Relaxed structures from a DFT study of an N vacancy near the interface of pseudomorphic Al0.5Ga0.5N on GaN(0001)

They can include metastable forms and reference structures, such as a clean host or a free molecule. Learned potentials proposed many of the starting structures, and made any amorphous part.

A periodic cell (Al80Ga240N319, net moment 1 μB), relaxed in HSE06:
639
Lattice="12.7344 11.0283 0 -12.7344 11.0283 0 0 0 25.6158" pbc="T T T"
N 0.001 1.84 0.725
N -4.778 4.595 0.682
N -1.591 4.597 0.725
N 1.589 4.595 0.68
N 4.777 4.597 0.724
N -6.37 7.352 0.682
N -3.183 7.354 0.725
N -0.003 7.352 0.679
N 3.185 7.354 0.724
N 6.365 7.352 0.679
N -11.141 10.111 0.726
N -7.962 10.108 0.681
N -4.774 10.111 0.726
N -1.595 10.109 0.68
N 1.593 10.111 0.724
N 4.773 10.109 0.68
N 7.96 10.111 0.726
N 11.14 10.109 0.682
N -9.553 12.865 0.68
N -6.366 12.867 0.724
N -3.186 12.865 0.68
N 0.001 12.868 0.725
N 3.181 12.866 0.681
N 6.368 12.868 0.727
N 9.548 12.866 0.681
N -4.777 15.623 0.679
N -1.59 15.625 0.726
N 1.589 15.623 0.682
N 4.776 15.625 0.727
N -3.182 18.382 0.726
N -0.002 18.38 0.682
N 3.185 18.382 0.727
Ga -3.189 3.674 1.334
Ga 0.004 3.68 1.346
Ga 3.179 3.674 1.332
Ga -4.781 6.431 1.335
Ga -1.588 6.437 1.346
Ga 1.586 6.431 1.332
Ga 4.781 6.437 1.345
Ga -9.546 9.194 1.349
Ga -6.373 9.188 1.335
Ga -3.179 9.193 1.348
Ga -0.006 9.188 1.333
Ga 3.188 9.194 1.345
Ga 6.362 9.188 1.333
Ga 9.556 9.194 1.348
Ga -7.964 11.945 1.333
Ga -1.597 11.945 1.334
Ga 4.77 11.945 1.334
Ga 11.137 11.945 1.334
Ga -11.138 11.951 1.347
Ga -4.771 11.95 1.347
Ga 1.596 11.951 1.347
Ga 7.964 11.951 1.349
Ga -6.362 14.707 1.345
Ga -3.189 14.702 1.333
Ga 0.004 14.708 1.348
Ga 3.178 14.702 1.335
Ga 6.372 14.708 1.349
Ga -4.78 17.459 1.333
Ga -1.587 17.465 1.348
Ga 1.586 17.459 1.335
Ga 4.78 17.465 1.349
Ga -0.005 20.217 1.335
N -3.185 3.677 3.296
N 0.003 3.679 3.302
N 3.184 3.676 3.293
N -4.776 6.433 3.297
N -1.59 6.436 3.301
N 1.591 6.435 3.293
N 4.78 6.436 3.299
N -9.549 9.193 3.305
N -6.368 9.19 3.297
N -3.181 9.192 3.304
N -0.002 9.191 3.293
N 3.187 9.194 3.301
N 6.367 9.191 3.294
N 9.554 9.194 3.304
N -11.14 11.949 3.302
N -7.959 11.947 3.294
N -4.772 11.949 3.303
N -1.593 11.947 3.295
N 4.774 11.949 3.295
N 11.141 11.948 3.296
N 1.594 11.95 3.303
N 7.962 11.951 3.304
N -6.363 14.706 3.301
N -3.184 14.704 3.295
N 0.003 14.707 3.304
N 3.183 14.705 3.296
N 6.37 14.708 3.305
N -4.775 17.462 3.294
N -1.588 17.464 3.304
N 1.591 17.462 3.297
N 4.778 17.465 3.305
N -0.001 20.22 3.297
Ga 0 1.839 3.93
Ga -4.773 4.597 3.937
Ga -1.592 4.596 3.93
Ga 1.595 4.598 3.93
Ga 4.778 4.596 3.926
Ga -6.365 7.354 3.937
Ga -3.183 7.352 3.933
Ga 0 7.355 3.931
Ga 3.185 7.354 3.925
Ga 6.37 7.355 3.932
Ga -11.143 10.111 3.933
Ga -7.957 10.111 3.936
Ga -4.775 10.109 3.932
Ga -1.59 10.111 3.935
Ga 1.591 10.111 3.929
Ga 4.778 10.112 3.933
Ga 7.96 10.111 3.931
Ga 11.145 10.113 3.937
Ga -9.549 12.867 3.931
Ga -6.367 12.866 3.93
Ga -3.182 12.868 3.934
Ga 0 12.867 3.931
Ga 3.185 12.869 3.934
Ga 6.367 12.868 3.932
Ga 9.554 12.869 3.937
Ga -4.772 15.625 3.933
Ga -1.591 15.625 3.931
Ga 1.594 15.626 3.936
Ga 4.775 15.625 3.933
Ga -3.183 18.382 3.931
Ga 0.002 18.384 3.936
Ga 3.183 18.382 3.933
N 0.002 1.841 5.889
N -4.771 4.597 5.896
N -1.589 4.597 5.888
N 1.597 4.599 5.888
N 4.782 4.598 5.884
N -6.364 7.353 5.895
N -3.181 7.352 5.893
N -0.001 7.355 5.888
N 3.189 7.357 5.883
N 6.372 7.356 5.89
N -11.141 10.114 5.893
N -7.957 10.11 5.894
N -4.773 10.109 5.893
N -1.591 10.111 5.893
N 1.593 10.111 5.889
N 4.779 10.114 5.89
N 7.962 10.113 5.89
N 11.146 10.115 5.896
N -9.548 12.865 5.889
N -6.365 12.866 5.89
N -3.182 12.868 5.893
N 0.001 12.868 5.891
N 3.185 12.869 5.893
N 6.369 12.87 5.891
N 9.555 12.87 5.896
N -4.771 15.626 5.891
N -1.589 15.626 5.891
N 1.594 15.627 5.894
N 4.777 15.626 5.893
N -3.181 18.384 5.891
N 0.003 18.385 5.894
N 3.185 18.384 5.894
Ga -3.178 3.68 6.531
Ga 0.003 3.679 6.519
Ga 3.192 3.676 6.513
Ga -4.772 6.435 6.529
Ga -1.589 6.432 6.528
Ga 1.596 6.442 6.512
Ga 4.779 6.436 6.518
Ga -9.551 9.194 6.529
Ga -6.365 9.191 6.528
Ga -3.182 9.189 6.528
Ga 0.002 9.192 6.524
Ga 3.186 9.194 6.521
Ga 6.37 9.194 6.523
Ga 9.553 9.194 6.526
Ga -7.957 11.949 6.525
Ga -4.773 11.947 6.525
Ga -1.59 11.949 6.525
Ga 1.593 11.949 6.524
Ga -11.143 11.952 6.528
Ga 4.778 11.951 6.525
Ga 7.961 11.951 6.525
Ga 11.148 11.953 6.531
Ga -6.362 14.705 6.521
Ga -3.18 14.706 6.524
Ga 0.002 14.706 6.525
Ga 3.186 14.707 6.526
Ga 6.37 14.707 6.527
Ga -4.771 17.464 6.523
Ga -1.59 17.464 6.525
Ga 1.594 17.465 6.527
Ga 4.776 17.464 6.528
Ga 0.003 20.223 6.529
N -3.173 3.681 8.49
N 0.011 3.684 8.476
N 3.201 3.674 8.465
N -4.771 6.435 8.488
N -1.586 6.428 8.49
N 1.598 6.45 8.465
N 4.781 6.437 8.478
N -9.553 9.197 8.49
N -6.365 9.191 8.486
N -3.181 9.186 8.489
N 0.002 9.192 8.482
N 3.188 9.197 8.481
N 6.371 9.195 8.481
N 9.555 9.196 8.486
N -7.956 11.948 8.483
N -4.772 11.945 8.486
N -1.59 11.947 8.483
N 1.593 11.95 8.485
N -11.145 11.957 8.491
N 4.778 11.953 8.482
N 7.961 11.952 8.485
N 11.151 11.958 8.49
N -6.358 14.704 8.481
N -3.178 14.705 8.482
N 0.002 14.706 8.486
N 3.186 14.708 8.484
N 6.371 14.709 8.487
N -4.77 17.464 8.481
N -1.589 17.465 8.486
N 1.594 17.466 8.486
N 4.776 17.466 8.489
N 0.003 20.225 8.487
Ga 0.003 1.859 9.135
Ga -4.768 4.597 9.119
Ga -1.574 4.589 9.135
Ga 1.613 4.607 9.076
Ga 4.784 4.597 9.109
Ga -3.177 7.346 9.127
Ga -6.363 7.354 9.119
Ga 0.004 7.353 9.113
Ga 3.19 7.358 9.109
Ga 6.374 7.357 9.112
Ga -11.144 10.12 9.127
Ga -7.956 10.112 9.118
Ga -4.773 10.106 9.121
Ga -1.589 10.11 9.117
Ga 1.593 10.11 9.117
Ga 4.78 10.115 9.114
Ga 7.961 10.113 9.118
Ga 11.147 10.118 9.118
Ga -9.547 12.87 9.114
Ga -6.365 12.866 9.117
Ga -3.18 12.867 9.116
Ga 0 12.867 9.118
Ga 3.186 12.87 9.116
Ga 6.368 12.87 9.119
Ga 9.554 12.87 9.119
Ga -4.768 15.626 9.113
Ga -1.59 15.626 9.118
Ga 1.595 15.628 9.117
Ga 4.777 15.627 9.12
Ga -3.181 18.385 9.118
Ga 0.003 18.387 9.118
Ga 3.183 18.386 9.122
N 1.657 4.633 11.01
N -0.003 1.878 11.104
N -4.766 4.595 11.075
N -1.561 4.574 11.104
N 4.795 4.598 11.069
N -3.172 7.337 11.091
N -6.362 7.353 11.077
N 0.004 7.35 11.073
N 3.197 7.366 11.069
N 6.377 7.358 11.069
N -11.15 10.129 11.091
N -7.957 10.112 11.076
N -4.773 10.101 11.083
N -1.589 10.107 11.075
N 1.589 10.108 11.078
N 4.782 10.118 11.071
N 7.957 10.111 11.079
N 11.146 10.121 11.075
N -9.549 12.87 11.073
N -6.367 12.862 11.079
N -3.18 12.866 11.074
N -0.004 12.866 11.079
N 3.184 12.87 11.074
N 6.364 12.869 11.079
N 9.549 12.868 11.073
N -4.764 15.626 11.071
N -1.591 15.625 11.079
N 1.594 15.629 11.075
N 4.773 15.626 11.081
N -3.182 18.384 11.079
N 0.003 18.39 11.076
N 3.179 18.389 11.084
Ga -3.176 3.671 11.719
Ga 3.202 3.682 11.69
Ga -4.774 6.428 11.72
Ga -1.575 6.409 11.723
Ga 1.606 6.445 11.69
Ga 4.786 6.438 11.695
Ga -9.556 9.204 11.709
Ga -6.37 9.188 11.718
Ga -3.177 9.18 11.709
Ga -0.002 9.184 11.715
Ga 3.191 9.2 11.7
Ga 6.367 9.192 11.714
Ga 9.554 9.198 11.706
Ga -7.963 11.948 11.715
Ga -4.771 11.943 11.705
Ga -1.594 11.943 11.716
Ga 1.592 11.949 11.704
Ga -11.155 11.976 11.723
Ga 4.773 11.951 11.716
Ga 7.959 11.951 11.707
Ga 11.141 11.961 11.719
Ga -6.353 14.704 11.7
Ga -3.181 14.702 11.715
Ga 0.003 14.706 11.705
Ga 3.181 14.706 11.717
Ga 6.371 14.709 11.707
Ga -4.773 17.462 11.714
Ga -1.588 17.466 11.706
Ga 1.589 17.465 11.718
Ga 4.775 17.468 11.707
Ga -0.004 20.227 11.72
Ga 0.096 3.733 11.78
N -3.252 3.64 13.68
N 3.175 3.662 13.664
N -4.809 6.411 13.688
N -1.536 6.36 13.682
N 1.575 6.432 13.664
N 4.81 6.451 13.653
N -9.542 9.232 13.665
N -6.405 9.173 13.686
N -3.147 9.178 13.665
N -0.036 9.154 13.683
N 3.214 9.213 13.657
N 6.332 9.171 13.682
N 9.573 9.202 13.661
N -8.006 11.934 13.684
N -1.625 11.92 13.684
N 4.737 11.931 13.684
N 11.075 11.912 13.68
N -11.178 12.035 13.682
N -4.747 11.954 13.661
N 1.616 11.96 13.66
N 7.97 11.958 13.662
N -6.329 14.716 13.657
N -3.212 14.682 13.684
N 0.028 14.72 13.661
N 3.146 14.687 13.684
N 6.383 14.724 13.662
N -4.806 17.44 13.682
N 1.557 17.447 13.685
N -1.562 17.479 13.661
N 4.797 17.487 13.663
N -0.038 20.207 13.687
Al 1.64 4.622 14.19
Ga -0.114 1.929 14.318
Ga -1.573 4.452 14.318
Al -4.791 4.592 14.269
Ga 4.796 4.6 14.274
Ga -3.167 7.312 14.282
Al -0.005 7.328 14.263
Al -6.372 7.352 14.267
Ga 3.199 7.364 14.274
Al 6.368 7.351 14.262
Ga -11.168 10.147 14.282
Al -7.969 10.113 14.266
Ga -4.77 10.096 14.278
Al -1.595 10.096 14.265
Ga 1.588 10.104 14.276
Al 4.772 10.111 14.264
Ga 7.954 10.107 14.279
Al 11.13 10.103 14.268
Al -9.573 12.874 14.264
Ga -6.37 12.861 14.275
Al -3.187 12.859 14.264
Ga -0.003 12.864 14.278
Al 3.175 12.865 14.265
Ga 6.358 12.869 14.28
Al 9.527 12.855 14.269
Al -4.773 15.619 14.264
Ga -1.59 15.624 14.278
Al 1.586 15.624 14.265
Ga 4.767 15.629 14.279
Ga -3.184 18.379 14.278
Al -0.004 18.384 14.267
Ga 3.176 18.396 14.279
N 1.529 4.559 16.092
N -4.819 4.573 16.166
N 4.796 4.609 16.231
N -6.405 7.332 16.163
N -0.039 7.327 16.159
N 6.33 7.33 16.159
N -3.159 7.363 16.238
N 3.206 7.362 16.231
N -11.121 10.127 16.238
N -7.997 10.091 16.162
N -4.75 10.121 16.236
N -1.628 10.085 16.161
N 1.615 10.121 16.234
N 4.737 10.087 16.161
N 7.98 10.121 16.239
N 11.1 10.086 16.165
N -9.591 12.845 16.159
N -3.22 12.844 16.16
N 3.144 12.846 16.161
N 9.505 12.842 16.168
N -6.343 12.88 16.234
N 0.023 12.88 16.236
N 6.386 12.881 16.239
N -4.813 15.601 16.16
N -1.568 15.638 16.237
N 1.553 15.605 16.162
N 4.795 15.64 16.238
N -3.16 18.393 16.238
N -0.038 18.362 16.163
N 3.206 18.399 16.237
N 0.015 1.838 16.278
N -1.585 4.609 16.277
Ga -3.213 3.662 16.82
Al -0.014 3.669 16.799
Ga 3.16 3.667 16.786
Ga -4.791 6.424 16.808
Al -1.595 6.434 16.805
Ga 1.572 6.417 16.786
Al 4.777 6.433 16.798
Al -9.552 9.194 16.799
Ga -6.382 9.184 16.805
Al -3.183 9.188 16.799
Ga -0.013 9.18 16.803
Al 3.183 9.189 16.799
Ga 6.351 9.181 16.805
Al 9.548 9.188 16.803
Al -11.143 11.946 16.805
Ga -7.974 11.942 16.803
Al -4.774 11.947 16.798
Ga -1.605 11.938 16.804
Al 1.591 11.947 16.799
Ga 4.758 11.939 16.806
Al 7.952 11.945 16.805
Ga 11.114 11.932 16.82
Al -6.367 14.704 16.798
Ga -3.197 14.696 16.804
Al 0 14.705 16.801
Ga 3.167 14.698 16.805
Al 6.361 14.706 16.803
Ga -4.789 17.452 16.805
Al -1.591 17.463 16.801
Ga 1.577 17.456 16.805
Al 4.774 17.465 16.801
Ga -0.016 20.213 16.808
N 0.033 3.696 18.694
N 3.141 3.659 18.748
N 1.555 6.406 18.748
N -1.563 6.454 18.7
N 4.805 6.45 18.691
N -9.522 9.209 18.695
N -3.154 9.207 18.694
N 3.212 9.206 18.693
N 9.579 9.207 18.698
N -11.111 11.964 18.7
N -4.746 11.965 18.693
N 1.621 11.964 18.694
N 7.984 11.963 18.699
N -6.339 14.722 18.692
N 0.029 14.722 18.695
N 6.394 14.722 18.698
N -1.562 17.479 18.696
N 4.804 17.48 18.696
N -3.225 3.653 18.776
N -4.812 6.413 18.767
N -6.404 9.171 18.764
N -0.035 9.168 18.762
N 6.329 9.168 18.764
N -7.995 11.929 18.762
N -1.628 11.926 18.763
N 4.737 11.926 18.765
N 11.1 11.925 18.776
N -3.22 14.684 18.763
N 3.146 14.684 18.765
N -4.812 17.44 18.764
N 1.556 17.442 18.765
N -0.037 20.199 18.767
Ga 0.003 1.841 19.331
Al -4.789 4.59 19.338
Ga -1.589 4.598 19.331
Al 1.58 4.589 19.334
Ga 4.777 4.597 19.327
Al -6.378 7.348 19.334
Al -0.009 7.345 19.329
Al 6.357 7.346 19.332
Ga -3.181 7.356 19.336
Ga 3.186 7.352 19.327
Ga -11.139 10.112 19.336
Al -7.97 10.106 19.332
Ga -4.771 10.112 19.333
Al -1.602 10.102 19.331
Ga 1.595 10.111 19.332
Al 4.764 10.103 19.332
Ga 7.961 10.111 19.336
Al 11.131 10.102 19.338
Al -9.561 12.863 19.329
Ga -6.363 12.869 19.332
Al -3.193 12.86 19.332
Ga 0.004 12.869 19.333
Al 3.172 12.861 19.333
Ga 6.368 12.869 19.336
Al 9.536 12.859 19.342
Al -4.786 15.617 19.332
Ga -1.588 15.626 19.334
Al 1.581 15.619 19.333
Ga 4.777 15.627 19.335
Ga -3.18 18.382 19.335
Al -0.01 18.376 19.334
Ga 3.187 18.385 19.334
N -4.816 4.575 21.23
N 1.554 4.574 21.224
N -6.406 7.332 21.226
N -0.036 7.33 21.223
N 6.328 7.33 21.224
N -7.998 10.089 21.225
N -1.63 10.087 21.224
N 4.736 10.087 21.225
N 11.104 10.086 21.23
N -9.589 12.848 21.223
N -3.222 12.844 21.224
N 3.144 12.845 21.226
N 9.51 12.844 21.232
N -4.814 15.601 21.224
N 1.553 15.602 21.226
N -0.038 18.359 21.227
N 0.026 1.855 21.294
N -1.565 4.611 21.294
N 4.801 4.61 21.289
N -3.157 7.369 21.297
N 3.209 7.367 21.29
N -11.116 10.126 21.297
N -4.748 10.126 21.294
N 1.619 10.125 21.294
N 7.985 10.125 21.297
N -6.34 12.883 21.293
N 0.027 12.882 21.295
N 6.392 12.883 21.297
N -1.565 15.639 21.295
N 4.801 15.64 21.297
N -3.157 18.396 21.296
N 3.21 18.397 21.296
Ga -3.198 3.67 21.864
Al 0.001 3.678 21.864
Ga 3.171 3.67 21.863
Ga -4.79 6.427 21.865
Al -1.589 6.435 21.863
Ga 1.579 6.426 21.863
Al 4.777 6.434 21.861
Al -9.549 9.193 21.866
Ga -6.381 9.184 21.863
Al -3.182 9.192 21.865
Ga -0.013 9.182 21.862
Al 3.185 9.191 21.863
Ga 6.353 9.182 21.863
Al 9.552 9.191 21.867
Ga -7.972 11.941 21.862
Al -4.773 11.949 21.864
Ga -1.605 11.94 21.863
Al 1.593 11.949 21.864
Ga 4.761 11.94 21.864
Al 7.959 11.948 21.868
Ga 11.129 11.94 21.864
Al -11.141 11.95 21.863
Al -6.366 14.706 21.862
Ga -3.197 14.697 21.863
Al 0.002 14.706 21.865
Ga 3.17 14.698 21.864
Al 6.368 14.706 21.867
Ga -4.789 17.454 21.863
Al -1.59 17.463 21.866
Ga 1.579 17.455 21.864
Al 4.777 17.464 21.866
Ga -0.013 20.211 21.866
N -3.22 3.657 23.823
N 0.033 3.696 23.759
N 3.148 3.656 23.821
N -4.812 6.414 23.824
N 1.556 6.413 23.821
N -1.558 6.453 23.759
N 4.808 6.453 23.757
N -9.517 9.21 23.761
N -6.403 9.171 23.822
N -3.151 9.211 23.76
N -0.036 9.17 23.821
N 3.217 9.21 23.758
N 6.331 9.17 23.822
N 9.584 9.21 23.762
N -7.995 11.928 23.821
N -1.628 11.927 23.821
N 4.739 11.927 23.823
N 11.107 11.927 23.823
N -11.109 11.968 23.759
N -4.742 11.967 23.759
N 1.625 11.967 23.76
N 7.991 11.967 23.763
N -6.334 14.724 23.758
N -3.219 14.684 23.821
N 0.033 14.724 23.76
N 3.147 14.685 23.823
N 6.4 14.724 23.762
N -4.811 17.441 23.821
N 1.556 17.442 23.823
N -1.558 17.481 23.761
N 4.808 17.482 23.761
N -0.036 20.198 23.824
Ga 0.004 1.841 24.388
Al -4.781 4.593 24.399
Ga -1.588 4.598 24.388
Al 1.586 4.593 24.397
Ga 4.779 4.598 24.387
Al -0.006 7.35 24.396
Al 6.362 7.35 24.396
Al -6.373 7.35 24.399
Ga -3.18 7.355 24.389
Ga 3.187 7.355 24.387
Ga -11.139 10.113 24.389
Al -7.964 10.107 24.398
Ga -4.772 10.112 24.389
Al -1.597 10.107 24.397
Ga 1.595 10.112 24.387
Al 4.77 10.107 24.397
Ga 7.962 10.112 24.39
Al 11.137 10.107 24.398
Al -9.556 12.864 24.397
Ga -6.364 12.869 24.387
Al -3.189 12.864 24.397
Ga 0.003 12.869 24.389
Al 3.178 12.864 24.398
Ga 6.37 12.869 24.391
Al 9.545 12.864 24.398
Al -4.781 15.621 24.396
Ga -1.588 15.626 24.389
Al 1.586 15.621 24.398
Ga 4.778 15.627 24.39
Ga -3.18 18.383 24.389
Al -0.005 18.378 24.399
Ga 3.187 18.384 24.39
